Relaxed surfaces of CaLaGa4 (P6/mmm)

Miller indices refer to the conventional cell with roughly a = 4.3 Å, c = 8.7 Å. A slab's termination, or an adsorbate's site, needn't be the most stable one. Unless it was free, the lattice is the bulk crystal's, which may come from another functional.

A (0001) slab (2 Ca, 8 Ga and 2 La atoms), relaxed in r2SCAN+rVV10 with the first 6 atoms held:
12
Lattice="4.2634 0 0 -2.1317 3.6922 0 0 0 31.039" pbc="T T F"
Ga 2.132 1.231 12.19
Ga 0 2.461 12.19
Ca 0 0 14.41
Ga 2.132 1.231 16.629
Ga 0 2.461 16.629
La 0 0 18.814
Ga 2.132 1.231 7.957
Ga 0 2.461 7.957
La 0 0 9.936
Ga 2.132 1.231 21.027
Ga 0 2.461 21.027
Ca 0 0 23.022

A (0001) slab (4 Ca, 16 Ga and 4 La atoms), relaxed in r2SCAN+rVV10:
24
Lattice="4.2634 0 0 0 7.3844 0 0 0 33.2589" pbc="T T F"
Ca 0 0 8.238
Ga 2.132 1.258 10.025
Ga 0 2.478 10.033
Ga 0 4.906 10.033
Ga 2.132 6.126 10.025
La 2.132 3.692 12.233
La 0 0 12.279
Ga 2.132 1.228 14.427
Ga 0 2.46 14.401
Ga 0 4.924 14.401
Ga 2.132 6.156 14.427
Ca 0 0 16.638
Ca 2.132 3.692 16.621
Ga 0 2.464 18.832
Ga 0 4.921 18.832
Ga 2.132 1.232 18.858
Ga 2.132 6.153 18.858
La 0 0 21.026
La 2.132 3.692 20.979
Ga 2.132 1.214 23.226
Ga 0 2.434 23.234
Ga 0 4.95 23.234
Ga 2.132 6.17 23.226
Ca 2.132 3.692 25.02

A (10-12) slab (5 Ca, 20 Ga and 5 La atoms), relaxed in r2SCAN+rVV10:
30
Lattice="4.2634 0 0 0 11.495 0 0 0 27.9241" pbc="T T F"
Ga 2.132 4.523 8.028
Ga 0 10.274 7.965
La 2.132 1.028 8.238
Ca 0 6.808 8.352
Ga 0 3.428 8.56
Ga 2.132 9.274 8.765
Ga 0 1.812 10.539
Ga 2.132 7.636 10.667
Ca 2.132 4.333 11.157
La 0 10.058 11.176
Ga 2.132 1.106 11.564
Ga 0 6.813 11.618
Ga 2.132 11.01 13.439
Ga 0 5.218 13.468
Ca 0 2.008 13.962
La 2.132 7.755 13.962
Ga 2.132 4.5 14.485
Ga 0 10.292 14.456
Ga 0 8.697 16.306
Ga 2.132 2.91 16.36
La 0 5.452 16.748
Ca 2.132 11.177 16.767
Ga 2.132 7.874 17.258
Ga 0 2.203 17.385
Ga 2.132 6.236 19.159
Ga 0 0.588 19.364
Ca 0 8.702 19.572
La 2.132 2.987 19.686
Ga 2.132 10.987 19.896
Ga 0 5.236 19.96

A (10-13) slab (10 Ca, 40 Ga and 10 La atoms), relaxed in r2SCAN+rVV10 with the first 18 atoms held:
60
Lattice="4.2634 0 0 0 28.3052 0 0 0 27.1312" pbc="T T F"
Ga 2.132 5.065 12.211
Ga 0 19.218 12.211
Ca 2.132 8.373 12.416
Ca 0 22.526 12.416
Ga 2.132 11.682 12.622
Ga 0 25.834 12.622
Ga 0 10.718 13.388
Ga 2.132 24.871 13.388
La 0 14.005 13.566
La 2.132 28.157 13.566
Ga 2.132 3.138 13.743
Ga 0 17.291 13.743
Ga 0 2.175 14.509
Ga 2.132 16.328 14.509
Ca 0 5.484 14.715
Ca 2.132 19.636 14.715
Ga 0 8.792 14.92
Ga 2.132 22.944 14.92
Ca 0 0.436 8.067
Ga 0 3.677 8.243
Ga 2.132 17.988 8.373
Ga 2.132 2.495 8.787
La 2.132 5.781 8.976
Ga 0 16.846 9.019
La 0 20.06 8.952
Ga 0 23.423 9.338
Ga 2.132 9.185 9.375
Ga 0 8.038 9.828
Ga 2.132 22.278 9.893
Ca 0 11.291 10.113
Ga 2.132 0.396 10.24
Ca 2.132 25.454 10.156
Ga 0 14.634 10.347
Ga 2.132 13.572 11.027
Ga 0 27.773 11.097
Ga 2.132 20.057 11.239
La 0 2.735 11.339
La 2.132 16.791 11.333
Ga 0 5.991 11.358
La 2.132 11.218 15.798
Ga 0 22.018 15.773
La 0 25.275 15.793
Ga 2.132 7.953 15.892
Ga 0 0.237 16.034
Ga 2.132 14.437 16.104
Ga 0 13.375 16.784
Ga 2.132 27.614 16.891
Ca 2.132 2.556 16.975
Ca 0 16.718 17.018
Ga 2.132 5.732 17.238
Ga 0 19.972 17.303
Ga 0 4.587 17.794
Ga 2.132 18.824 17.756
Ga 0 11.163 18.112
La 0 7.949 18.179
La 2.132 22.229 18.155
Ga 2.132 25.514 18.344
Ga 2.132 10.021 18.758
Ga 0 24.332 18.889
Ca 0 27.573 19.064

A (11-24) slab (7 Ca, 28 Ga and 7 La atoms), relaxed in r2SCAN+rVV10:
42
Lattice="7.3844 0 0 0 12.2602 0 0 0 24.8547" pbc="T T F"
Ca 3.692 8.112 7.874
La 3.692 1.894 7.975
Ga 2.466 11.277 8.006
Ga 4.919 11.277 8.006
Ga 2.462 5.284 8.259
Ga 4.923 5.284 8.259
La 0 0.283 9.31
Ga 1.214 3.388 9.33
Ga 6.17 3.388 9.33
Ca 0 6.466 9.349
Ga 1.239 9.568 9.396
Ga 6.145 9.568 9.396
Ga 2.438 1.763 10.825
Ga 4.946 1.763 10.825
Ga 2.434 7.825 10.772
Ga 4.95 7.825 10.772
La 3.692 10.914 11.031
Ca 3.692 4.787 11.114
Ga 1.229 0.293 12.386
Ga 6.156 0.293 12.386
Ca 0 3.365 12.427
La 0 9.495 12.427
Ga 1.229 6.436 12.469
Ga 6.156 6.436 12.469
Ca 3.692 1.943 13.74
La 3.692 8.076 13.824
Ga 2.438 4.967 14.029
Ga 4.946 4.967 14.029
Ga 2.434 11.165 14.083
Ga 4.95 11.165 14.083
Ca 0 0.264 15.506
Ga 1.214 3.342 15.525
Ga 6.17 3.342 15.525
La 0 6.447 15.544
Ga 1.239 9.422 15.459
Ga 6.145 9.422 15.459
Ga 2.462 1.445 16.596
Ga 4.923 1.445 16.596
Ga 2.466 7.713 16.849
Ga 4.919 7.713 16.849
La 3.692 4.836 16.88
Ca 3.692 10.878 16.981
